Relaxed surfaces of InSn2V9 (P-3c1)

Miller indices refer to the conventional cell with roughly a = 6.9 Å, c = 8.5 Å. A slab's termination, or an adsorbate's site, needn't be the most stable one. Unless it was free, the lattice is the bulk crystal's, which may come from another functional.

A (10-10) slab (4 In, 8 Sn and 36 V atoms), relaxed in PBEsol:
48
Lattice="6.9317 0 0 0 8.5024 0 0 0 25.5929" pbc="T T F"
Sn 6.926 2.596 7.501
Sn 0.006 6.847 7.501
V 2.731 3.177 7.592
V 4.2 7.428 7.592
V 1.705 0.451 7.98
V 5.227 4.702 7.98
V 4.142 2.122 8.292
V 2.79 6.373 8.292
V 6.085 0.525 9.118
V 0.847 4.776 9.118
V 1.708 2.077 9.721
V 5.224 6.328 9.721
In 3.499 0 9.969
In 3.432 4.251 9.969
V 6.1 3.482 10.086
V 0.831 7.733 10.086
V 4.288 2.112 11.473
V 2.644 6.363 11.473
Sn 6.881 1.316 11.649
Sn 0.051 5.568 11.649
V 1.687 3.418 11.884
V 5.244 7.669 11.884
V 2.572 0.773 12.379
V 4.359 5.024 12.379
V 6.038 3.478 13.214
V 0.894 7.729 13.214
V 5.153 0.833 13.709
V 1.779 5.084 13.709
Sn 3.415 2.935 13.944
Sn 3.517 7.186 13.944
V 0.822 2.139 14.12
V 6.11 6.391 14.12
V 2.634 0.769 15.507
V 4.297 5.02 15.507
In 6.898 0 15.624
In 0.033 4.251 15.624
V 5.174 2.174 15.872
V 1.758 6.425 15.872
V 2.619 3.726 16.475
V 4.313 7.978 16.475
V 0.676 2.13 17.301
V 6.255 6.381 17.301
V 5.17 3.8 17.613
V 1.761 8.052 17.613
V 6.197 1.075 18.001
V 0.734 5.326 18.001
Sn 3.46 1.655 18.092
Sn 3.472 5.906 18.092

A (10-11) slab (6 In, 12 Sn and 54 V atoms), relaxed in PBEsol with the first 27 atoms held:
72
Lattice="6.9317 0 0 3.4658 10.4081 0 0 0 29.2209" pbc="T T F"
V 5.24 1.747 12.133
V 5.178 8.629 12.082
V 8.644 5.273 12.184
V 0.864 2.541 13.334
V 4.353 6.106 13.33
V 2.618 7.766 13.304
Sn 3.466 10.364 13.318
V 2.579 0.861 13.388
In 3.466 3.483 13.359
V 6.068 4.425 13.384
Sn 6.932 7.01 13.4
V 7.78 9.608 13.414
V 5.22 1.694 14.534
V 8.624 5.22 14.585
V 5.22 8.746 14.636
V 0.848 0.831 15.756
Sn 6.932 3.429 15.77
V 4.353 4.334 15.84
V 6.068 6.014 15.786
In 3.466 6.956 15.811
V 7.795 7.898 15.836
V 9.511 9.579 15.782
Sn 3.466 0.075 15.852
V 2.618 2.673 15.866
V 8.644 5.167 16.986
V 5.24 8.693 17.037
V 5.178 1.81 17.088
V 5.373 8.886 7.548
Sn 6.806 0.237 8.076
Sn 3.494 3.438 8.142
In 7.228 6.915 8.176
V 2.579 0.832 8.625
V 5.955 4.508 8.72
V 4.574 5.974 8.671
V 2.823 8.047 8.664
V 7.775 9.621 8.653
V 1 2.605 8.77
V 5.221 8.727 9.583
V 5.183 1.795 9.65
V 1.821 5.109 9.671
V 9.532 9.489 10.723
V 0.821 0.938 10.808
V 2.547 2.644 10.8
V 4.305 4.286 10.8
V 6.179 6.156 10.852
Sn 3.5 6.875 10.935
V 7.874 7.821 10.907
In 3.465 0.04 11.014
Sn 6.907 3.538 11.017
In 0.02 0.035 18.175
Sn 3.453 3.54 18.207
Sn 6.941 6.908 18.15
V 7.766 2.685 18.323
V 6.101 4.293 18.297
V 7.758 9.525 18.34
V 2.668 0.891 18.365
V 4.315 6.171 18.38
V 9.533 7.831 18.368
V 5.117 1.772 19.581
V 8.67 5.229 19.614
V 5.247 8.61 19.567
V 2.458 2.498 20.445
V 4.424 4.473 20.456
V 7.758 7.746 20.519
V 6.205 6.234 20.605
V 9.636 9.74 20.617
V 0.597 0.672 20.715
Sn 3.483 7.028 21.033
Sn 6.874 10.344 21.007
In 6.905 3.487 21.085
V 4.372 2.469 21.731
V 2.505 4.473 21.749

A (10-14) slab (12 In, 24 Sn and 108 V atoms), relaxed in PBEsol:
144
Lattice="6.9317 0 0 0 25.4729 0 0 0 25.7073" pbc="T T F"
In 0.026 3.077 7.543
Sn 6.904 7.321 7.542
In 6.905 15.813 7.543
Sn 0.028 20.057 7.542
Sn 6.93 11.578 7.558
Sn 0.002 24.314 7.558
V 4.202 2.492 7.65
V 2.698 6.704 7.666
V 4.204 10.947 7.654
V 2.729 15.228 7.65
V 4.233 19.441 7.666
V 2.728 23.683 7.654
V 1.744 0.955 8.035
V 5.181 5.232 8.04
V 1.696 9.461 8.03
V 5.188 13.691 8.035
V 1.751 17.968 8.04
V 5.236 22.198 8.03
V 2.787 12.025 8.348
V 4.145 24.761 8.348
V 2.772 3.537 8.38
V 4.139 7.78 8.383
V 4.16 16.273 8.38
V 2.793 20.516 8.383
V 6.083 0.897 9.198
V 0.845 5.155 9.176
V 6.068 9.388 9.165
V 0.849 13.633 9.198
V 6.087 17.891 9.176
V 0.863 22.125 9.165
V 5.204 3.579 9.761
V 1.705 7.812 9.763
V 5.199 12.077 9.782
V 1.727 16.315 9.761
V 5.227 20.548 9.763
V 1.732 24.813 9.782
Sn 3.509 1.405 10.031
In 3.479 9.906 10.031
Sn 3.422 14.142 10.031
In 3.453 22.642 10.031
V 0.853 2.172 10.138
Sn 3.426 5.655 10.055
V 6.083 6.422 10.123
V 0.815 10.68 10.146
V 6.079 14.908 10.138
Sn 3.506 18.392 10.055
V 0.849 19.158 10.123
V 6.117 23.416 10.146
V 2.628 3.528 11.506
V 4.279 7.801 11.53
V 2.61 12.041 11.518
V 4.304 16.264 11.506
V 2.653 20.538 11.53
V 4.321 24.777 11.518
Sn 6.902 0.103 11.714
In 0.032 4.342 11.703
Sn 6.876 8.581 11.69
Sn 0.03 12.839 11.714
In 6.899 17.079 11.703
Sn 0.056 21.318 11.69
V 5.232 2.227 11.946
V 5.239 10.728 11.943
V 1.699 14.964 11.946
V 1.692 23.465 11.943
V 1.69 6.488 11.958
V 5.242 19.225 11.958
V 2.574 0.665 12.43
V 2.558 9.149 12.442
V 4.358 13.402 12.43
V 4.373 21.885 12.442
V 4.346 4.93 12.475
V 2.585 17.666 12.475
V 0.881 10.662 13.233
V 6.051 23.399 13.233
V 0.892 2.19 13.278
V 6.024 6.443 13.265
V 6.04 14.926 13.278
V 0.908 19.179 13.265
V 5.156 9.103 13.75
V 1.776 21.84 13.75
V 5.165 0.628 13.762
V 1.774 4.863 13.764
V 1.767 13.364 13.762
V 5.158 17.6 13.764
Sn 3.496 2.752 13.994
Sn 3.41 7.01 14.017
In 3.498 11.249 14.004
Sn 3.436 15.489 13.994
Sn 3.522 19.747 14.017
In 3.433 23.986 14.004
V 6.076 3.551 14.189
V 0.813 7.79 14.177
V 6.094 12.064 14.201
V 0.856 16.288 14.189
V 6.119 20.527 14.177
V 0.838 24.8 14.201
V 2.613 0.684 15.57
V 4.281 4.912 15.562
V 2.617 9.17 15.584
V 4.319 13.42 15.57
V 2.651 17.649 15.562
V 4.315 21.906 15.584
Sn 6.888 1.45 15.676
In 0.013 5.686 15.677
Sn 6.891 9.936 15.652
Sn 0.043 14.186 15.676
In 6.919 18.422 15.677
Sn 0.04 22.673 15.652
V 1.734 3.515 15.925
V 5.171 7.78 15.944
V 1.739 12.013 15.947
V 5.198 16.251 15.925
V 1.761 20.517 15.944
V 5.193 24.749 15.947
V 4.314 1.959 16.51
V 2.602 6.203 16.542
V 4.31 10.437 16.531
V 2.617 14.695 16.51
V 4.329 18.94 16.542
V 2.621 23.173 16.531
V 0.673 7.812 17.324
V 6.237 12.055 17.327
V 6.259 20.548 17.324
V 0.694 24.791 17.327
V 6.253 3.567 17.36
V 0.679 16.303 17.36
V 1.722 1.901 17.672
V 5.161 6.13 17.677
V 1.715 10.36 17.667
V 5.21 14.637 17.672
V 1.77 18.867 17.677
V 5.217 23.096 17.667
V 6.164 8.888 18.041
V 0.767 21.624 18.041
V 6.195 0.363 18.057
Sn 3.464 4.014 18.149
V 0.738 4.645 18.053
V 0.737 13.1 18.057
Sn 3.467 16.75 18.149
V 6.193 17.381 18.053
Sn 3.438 8.271 18.165
In 3.492 12.515 18.165
Sn 3.493 21.007 18.165
In 3.44 25.252 18.165

A (12-32) slab (12 In, 24 Sn and 108 V atoms), relaxed in PBEsol:
144
Lattice="10.9699 0 0 2.21 16.1121 0 0 0 25.6401" pbc="T T F"
Sn 8.95 1.625 7.528
In 5.687 4.345 7.515
Sn 2.359 7.01 7.512
Sn 10.043 9.711 7.524
In 6.757 12.351 7.518
Sn 3.503 15.057 7.512
V 3.473 2.585 7.618
V 10.201 4.126 7.629
V 7.844 7.988 7.626
V 3.61 9.512 7.629
V 12.266 13.344 7.638
V 8.041 14.86 7.622
V 0.73 1.598 8.005
V 6.24 1.615 7.997
V 5.104 7.009 8.002
V 10.615 7.016 8.008
V 4.024 12.366 8.013
V 9.553 12.378 8.005
V 3.402 0.815 8.308
V 7.777 6.199 8.346
V 5.343 9.918 8.323
V 9.765 15.303 8.346
V 0.972 4.572 8.352
V 12.167 11.543 8.368
V 7.817 3.672 9.149
V 3.42 5.047 9.129
V 12.188 9.053 9.129
V 12.245 15.771 9.137
V 7.815 10.403 9.172
V 5.621 14.424 9.17
V 4.98 2.668 9.726
V 10.429 2.666 9.733
V 3.847 8.004 9.745
V 9.334 8.043 9.742
V 2.779 13.411 9.739
V 8.262 13.402 9.73
In 2.207 2.704 9.998
Sn 9.837 5.362 10.004
Sn 6.573 8.084 10.006
In 3.268 10.709 10.022
Sn 10.994 13.465 10.018
Sn 7.652 16.092 10
V 1.11 0.155 10.091
V 7.714 1.553 10.11
V 5.486 5.545 10.113
V 1.146 6.933 10.096
V 9.896 10.928 10.107
V 5.542 12.301 10.11
V 3.304 0.678 11.495
V 1.05 4.648 11.491
V 7.697 6.078 11.474
V 5.495 10.053 11.489
V 12.078 11.43 11.488
V 9.849 15.428 11.474
In 9.914 0.801 11.669
Sn 6.675 3.568 11.66
Sn 3.304 6.159 11.669
In 11.053 8.915 11.672
Sn 7.734 11.569 11.667
Sn 4.474 14.293 11.682
V 3.951 3.543 11.911
V 9.382 3.487 11.906
V 2.79 8.834 11.929
V 8.318 8.928 11.903
V 7.174 14.232 11.911
V 12.72 14.268 11.934
V 5.47 1.182 12.399
V 1.048 2.479 12.424
V 9.848 6.52 12.423
V 5.401 7.812 12.403
V 3.256 11.915 12.429
V 9.831 13.216 12.414
V 1.169 0.234 13.237
V 7.692 1.525 13.217
V 5.522 5.566 13.216
V 1.1 6.863 13.241
V 9.919 10.941 13.226
V 5.524 12.242 13.211
V 2.619 4.502 13.729
V 8.158 4.558 13.734
V 1.606 9.926 13.729
V 7.03 9.89 13.706
V 11.432 15.229 13.737
V 5.99 15.323 13.711
Sn 3.266 1.886 13.971
Sn 10.864 4.477 13.98
In 7.626 7.244 13.971
Sn 4.305 9.864 13.958
Sn 12.016 12.588 13.973
In 8.697 15.242 13.968
V 5.52 3.397 14.149
V 3.266 7.368 14.145
V 9.843 1.967 14.166
V 9.901 8.73 14.166
V 7.672 12.728 14.152
V 3.285 14.105 14.151
V 5.424 1.113 15.544
V 1.084 2.5 15.527
V 9.826 6.492 15.53
V 5.46 7.891 15.55
V 3.238 11.856 15.53
V 9.854 13.229 15.533
Sn 7.703 2.684 15.636
In 4.363 5.341 15.642
Sn 1.128 8.066 15.64
Sn 8.756 10.692 15.623
In 5.512 13.448 15.618
Sn 2.207 16.073 15.634
V 2.723 0.041 15.895
V 8.206 0.003 15.898
V 1.59 5.377 15.914
V 7.111 5.379 15.907
V 6.001 10.746 15.901
V 11.488 10.755 15.91
V 3.15 2.998 16.511
V 9.723 4.374 16.491
V 7.505 8.386 16.504
V 3.159 9.733 16.47
V 11.935 13.755 16.468
V 7.562 15.104 16.511
V 9.763 1.846 17.294
V 5.598 3.473 17.288
V 3.168 7.23 17.332
V 9.985 8.854 17.295
V 7.583 12.614 17.272
V 3.437 14.239 17.317
V 1.466 1.036 17.638
V 6.925 1.029 17.632
V 5.84 6.447 17.635
V 11.3 6.43 17.643
V 4.756 11.792 17.627
V 10.197 11.78 17.635
V 9.696 0.057 18.014
V 7.339 3.919 18.011
V 3.097 5.46 18.022
V 11.708 9.298 18.018
V 7.484 10.813 18.002
V 5.17 14.645 18.011
Sn 4.211 1.035 18.128
In 0.883 3.7 18.125
Sn 8.59 6.42 18.112
Sn 5.277 9.1 18.128
In 2.023 11.806 18.122
Sn 9.707 14.447 18.116

A (10-12) slab (6 In, 12 Sn and 54 V atoms), relaxed in PBEsol:
72
Lattice="6.9317 0 0 0 14.7118 0 0 0 24.968" pbc="T T F"
V 4.074 2.054 7.627
Sn 3.272 14.046 7.637
Sn 0.116 6.576 7.656
V 4.773 5.036 8.011
V 5.945 13.155 7.957
V 0.568 14.596 8.281
V 2.58 7.412 8.441
V 1.924 4.445 8.521
In 6.693 2.597 8.593
In 3.669 9.941 8.626
V 1.579 12.049 8.605
V 1.037 8.945 8.837
V 2.298 1.565 8.961
V 5.038 0.47 9.494
V 4.145 3.233 9.501
V 5.294 7.759 9.546
V 6.302 10.711 9.469
V 6.101 5.032 9.833
V 4.288 12.391 9.781
Sn 3.51 5.751 10.273
V 0.945 6.557 10.376
Sn 6.856 13.183 10.414
V 2.55 13.887 10.385
V 1.628 3.703 10.609
V 1.757 11.057 10.614
V 2.74 8.29 10.896
V 0.682 1.001 10.952
Sn 0.093 8.941 11.376
Sn 3.336 1.603 11.47
V 4.441 9.845 11.463
V 5.969 2.472 11.56
V 5.295 6.95 11.857
V 5.063 14.362 11.976
V 6.016 11.354 12.1
V 4.372 4.051 12.188
In 0 4.914 12.484
In 3.466 12.27 12.484
V 2.56 5.777 12.78
V 0.915 13.185 12.868
V 1.868 10.178 12.992
V 1.637 2.878 13.111
V 0.963 7.356 13.408
Sn 3.595 8.224 13.498
V 2.49 14.695 13.505
Sn 6.838 0.887 13.593
V 6.249 8.827 14.016
V 4.192 1.537 14.072
V 5.303 6.125 14.359
V 5.175 13.482 14.354
V 5.987 3.271 14.592
V 4.381 10.652 14.583
Sn 0.076 11.357 14.554
Sn 3.422 4.077 14.695
V 0.83 4.796 15.135
V 2.643 12.149 15.187
V 1.638 2.069 15.422
V 2.787 6.595 15.467
V 1.894 9.357 15.474
V 0.63 13.829 15.499
V 4.634 8.263 16.007
V 5.895 0.882 16.131
In 3.262 14.599 16.342
V 5.008 5.383 16.448
In 0.238 7.231 16.375
V 5.353 12.491 16.363
V 4.352 2.415 16.528
V 6.364 9.943 16.687
V 2.159 4.791 16.957
V 0.987 11.384 17.011
Sn 6.815 3.252 17.312
V 2.857 7.774 17.341
Sn 3.66 10.493 17.331

A (11-22) slab (8 In, 16 Sn and 72 V atoms), relaxed in PBEsol:
96
Lattice="10.9699 0 0 0 12.006 0 0 0 24.9484" pbc="T T F"
Sn 2.237 4.088 7.292
V 2.708 6.74 7.533
V 2.517 9.466 7.48
Sn 7.629 9.996 7.486
V 10.535 4.143 7.881
V 4.922 4.2 7.876
In 8.624 6.145 7.987
In 3.518 0.113 8.146
V 1.254 1.724 8.058
V 1.218 10.584 8.065
V 9.907 8.675 8.314
V 5.803 5.837 8.462
V 0.399 5.908 8.519
V 9.701 11.389 8.546
V 7.538 0.464 8.833
V 7.587 3.717 8.867
Sn 4.397 8.196 9.013
Sn 9.797 1.98 9.24
V 1.525 7.911 9.24
V 5.621 10.699 9.207
V 7.109 7.971 9.346
V 5.662 1.522 9.374
V 3.279 2.529 9.527
V 3.247 5.621 9.471
V 1.121 0.538 9.948
V 1.163 3.473 9.926
V 9.694 4.54 10.229
V 8.268 10.038 10.212
V 9.712 7.561 10.299
V 2.843 10.143 10.263
Sn 0.041 9.988 10.388
Sn 5.412 4.062 10.454
V 7.67 5.569 10.774
V 7.663 2.503 10.904
In 0.955 6.01 11.137
V 3.868 11.998 11.069
V 9.376 0.059 11.166
V 5.403 6.707 11.164
V 5.436 9.453 11.223
In 6.641 11.951 11.373
V 3.249 7.55 11.598
V 3.088 4.462 11.758
V 4.887 1.948 11.944
V 10.412 2.019 11.997
Sn 7.612 8.045 12.02
Sn 2.182 1.949 12.079
V 1.19 8.523 12.251
V 1.239 11.449 12.287
V 9.751 6.56 12.661
V 9.8 9.486 12.698
Sn 8.808 4.054 12.869
Sn 3.378 9.964 12.928
V 0.578 3.984 12.952
V 6.103 4.055 13.005
V 7.902 1.541 13.191
V 7.741 10.459 13.35
In 4.349 6.058 13.576
V 5.554 8.556 13.725
V 1.614 5.944 13.782
V 5.587 11.303 13.785
In 10.035 11.999 13.812
V 7.122 6.011 13.879
V 3.327 3.5 14.045
V 3.32 0.434 14.175
Sn 5.578 1.941 14.494
Sn 10.949 8.021 14.56
V 1.278 10.448 14.65
V 1.296 1.463 14.719
V 8.147 7.866 14.686
V 2.722 7.971 14.737
V 9.827 2.531 15.023
V 9.869 5.465 15
V 7.711 3.474 15.422
V 7.743 0.382 15.478
V 5.328 4.481 15.574
V 3.881 10.038 15.602
Sn 1.193 4.023 15.708
V 5.369 7.31 15.742
V 9.465 10.098 15.708
Sn 6.592 9.813 15.935
V 3.403 2.286 16.082
V 3.452 5.539 16.116
V 10.591 0.095 16.429
V 1.289 6.62 16.402
V 5.187 0.167 16.486
V 1.083 9.334 16.635
In 7.472 5.89 16.802
V 9.735 4.279 16.89
V 9.772 7.425 16.884
In 2.366 11.864 16.962
V 6.068 1.803 17.073
V 0.455 1.86 17.067
V 8.282 11.269 17.416
Sn 3.36 8.013 17.463
V 8.473 8.543 17.468
Sn 8.753 1.915 17.657

A (11-21) slab (8 In, 16 Sn and 72 V atoms), relaxed in PBEsol with the first 34 atoms held:
96
Lattice="10.9699 0 0 4.4 10.0489 0 0 0 27.1659" pbc="T T F"
Sn 2.149 3.795 11.274
V 0.018 0.012 11.53
V 8.848 8.79 11.847
V 2.821 1.219 11.862
Sn 5.546 1.236 11.862
V 8.279 1.246 11.881
V 6.662 3.731 11.867
V 10.931 2.355 12.055
In 13.18 8.617 12.371
V 11.028 4.831 12.686
V 4.328 3.455 12.875
V 2.711 5.94 12.86
Sn 5.444 5.95 12.879
V 8.169 5.966 12.879
V 6.542 8.444 12.894
V 10.972 7.174 13.211
Sn 8.841 3.39 13.467
V 10.928 9.525 13.699
In 1.105 0.722 13.975
V 3.873 0.697 13.956
V 9.307 0.748 13.994
V 2.192 3.269 13.956
V 4.418 8.225 13.994
V 6.652 1.969 14.252
Sn 8.739 8.104 14.484
V 6.608 4.32 14.74
V 11.038 3.05 15.057
V 9.411 5.528 15.071
Sn 12.136 5.544 15.072
V 3.899 5.554 15.091
V 13.252 8.039 15.076
V 6.551 6.663 15.265
In 4.4 2.877 15.58
V 6.648 9.139 15.895
In 3.101 2.174 7.239
V 8.655 1.224 7.51
V 11.325 2.366 7.711
V 5.789 2.065 7.818
Sn 10.927 9.481 7.81
V 6.271 9.824 7.776
V 8.727 3.134 7.854
V 4.196 4.584 7.958
Sn 3.169 7.086 8.252
V 8.822 5.921 8.519
V 4.548 9.566 8.643
V 2.189 4.476 8.661
V 11.356 6.915 8.721
V 5.863 7.057 8.771
V 8.757 7.907 8.904
In 6.592 4.358 9.088
V 4.423 0.438 9.324
V 10.978 4.214 9.47
V 7.104 1.633 9.597
V 1.608 1.654 9.601
V 13.121 9.208 9.647
Sn 9.865 1.678 9.798
V 4.343 2.793 9.798
Sn 6.676 9.118 10.318
V 4.292 5.388 10.365
V 12.655 6.504 10.631
V 10.999 8.968 10.616
V 7.134 6.474 10.725
V 8.714 3.952 10.804
In 9.905 6.432 10.886
V 4.409 7.658 10.893
Sn 7.642 0.232 16
V 8.856 2.683 16.082
V 4.93 0.178 16.194
V 10.397 0.241 16.172
V 10.937 7.782 16.216
V 2.256 1.301 16.536
Sn 4.42 7.677 16.622
In 7.708 5.004 17.036
V 2.242 3.9 17.103
V 6.599 2.478 17.196
V 4.968 5.024 17.231
V 8.845 7.53 17.201
V 10.504 5.097 17.257
V 13.218 6.279 17.589
Sn 10.96 2.377 17.808
V 13.239 8.815 17.94
V 5.218 9.769 18.091
V 4.454 2.256 18.248
V 10.649 9.887 18.214
V 8.742 0.853 18.35
V 6.505 7.177 18.316
Sn 7.88 9.674 18.588
V 2.409 2.127 18.91
In 11.056 7.288 19.028
V 8.839 3.614 19.083
V 11.832 4.645 19.066
V 6.241 4.547 19.222
V 4.81 6.935 19.156
V 8.893 5.482 19.362
Sn 3.518 4.572 19.621
Sn 6.725 1.953 19.91

A (20-21) slab (8 In, 16 Sn and 72 V atoms), relaxed in PBEsol with the first 43 atoms held:
96
Lattice="6.9317 0 0 3.4658 18.0334 0 0 0 27.7009" pbc="T T F"
V 6.068 6.933 11.495
V 5.22 11.43 11.525
V 6.084 15.937 11.53
In 3.466 6.019 11.728
V 1.712 0.608 11.93
V 4.314 14.135 11.926
V 7.795 5.106 11.96
Sn 6.932 13.433 12.223
V 1.692 8.024 12.435
V 2.579 12.544 12.402
V 2.579 3.503 12.469
Sn 6.932 2.614 12.648
V 4.314 1.912 12.945
V 7.795 10.941 12.911
V 8.644 15.439 12.941
In 3.466 10.028 13.143
V 6.084 0.11 13.341
V 5.22 4.617 13.345
V 6.068 9.115 13.375
Sn 6.932 17.442 13.638
V 4.353 16.553 13.817
V 4.353 7.512 13.884
V 5.24 12.032 13.85
Sn 6.932 6.623 14.063
V 6.068 14.95 14.326
V 1.754 1.414 14.356
V 2.618 5.921 14.36
In 3.466 14.037 14.558
V 0.848 4.119 14.756
V 1.712 8.626 14.76
V 7.795 13.123 14.79
Sn 3.466 3.417 15.053
V 6.045 2.528 15.232
V 2.579 11.521 15.299
V 8.624 16.041 15.266
Sn 6.932 10.632 15.478
V 4.33 0.925 15.741
V 5.178 5.423 15.771
V 4.314 9.93 15.775
In 6.932 0.012 15.973
V 6.084 8.128 16.171
V 5.22 12.634 16.175
V 6.068 17.132 16.205
V 4.39 16.646 7.638
Sn 6.92 1.243 7.707
V 2.746 1.847 7.903
V 4.094 0.602 8.204
V 9.451 14.704 8.19
In 6.92 15.85 8.552
V 5.264 3.131 8.831
V 9.409 16.967 8.882
Sn 6.909 5.346 9.215
V 4.149 5.737 9.171
V 2.775 4.543 9.535
V 4.443 15.11 9.452
V 5.166 17.922 9.53
Sn 3.525 12.49 9.599
V 6.207 13.373 9.712
V 0.829 2.793 9.968
V 1.627 7.218 10.235
V 7.833 11.96 10.279
V 6.089 1.19 10.447
In 3.438 1.978 10.446
V 8.707 14.628 10.427
Sn 6.864 9.398 10.585
V 2.689 9.936 10.597
V 4.082 8.617 10.929
V 5.239 3.99 10.997
V 7.741 17.399 10.98
Sn 3.443 16.686 11.32
Sn 3.455 7.398 16.388
V 1.785 2.019 16.715
V 7.795 6.634 16.718
V 4.09 15.451 16.755
V 9.609 14.106 17.106
Sn 6.861 14.679 17.112
V 8.73 9.473 17.205
In 6.919 4.041 17.257
V 2.642 4.867 17.253
V 7.877 12.149 17.345
V 8.609 16.821 17.492
V 4.315 3.195 17.702
V 6.013 10.561 17.901
Sn 3.475 11.536 18.099
V 6.247 1.468 18.178
V 5.171 6.119 18.158
V 4.423 8.925 18.305
V 0.697 0.247 18.518
Sn 3.457 0.652 18.492
V 1.787 2.85 18.864
V 2.655 7.069 18.877
In 7.007 8.212 19.023
V 7.586 5.463 19.479
V 6.229 4.235 19.804
Sn 3.456 4.692 19.969
V 4.639 7.154 20.102
